Relaxed structures from a DFT study of gaseous AsOF; name: fluorooxoarsenic

They can include metastable forms and fragments. An ion may have rearranged or come apart. Learned potentials proposed many of the starting structures.

The neutral form of AsOF (1 As, 1 F and 1 O atoms, singlet), relaxed in ωB97X-D3(BJ):
3
pbc="F F F"
As -0.525 0.338 -0.252
O -0.415 -1.252 -0.248
F 0.94 0.914 0.5

The cation of AsOF (1 As, 1 F and 1 O atoms, charge +1, doublet), relaxed in ωB97X-D3(BJ):
3
pbc="F F F"
As -0.575 0.411 -0.257
O -0.293 -1.278 -0.184
F 0.868 0.867 0.441

The anion of AsOF (1 As, 1 F and 1 O atoms, charge -1, doublet), relaxed in ωB97X-D3(BJ):
3
pbc="F F F"
As -0.589 0.319 -0.267
O -0.368 -1.322 -0.221
F 0.957 1.003 0.488
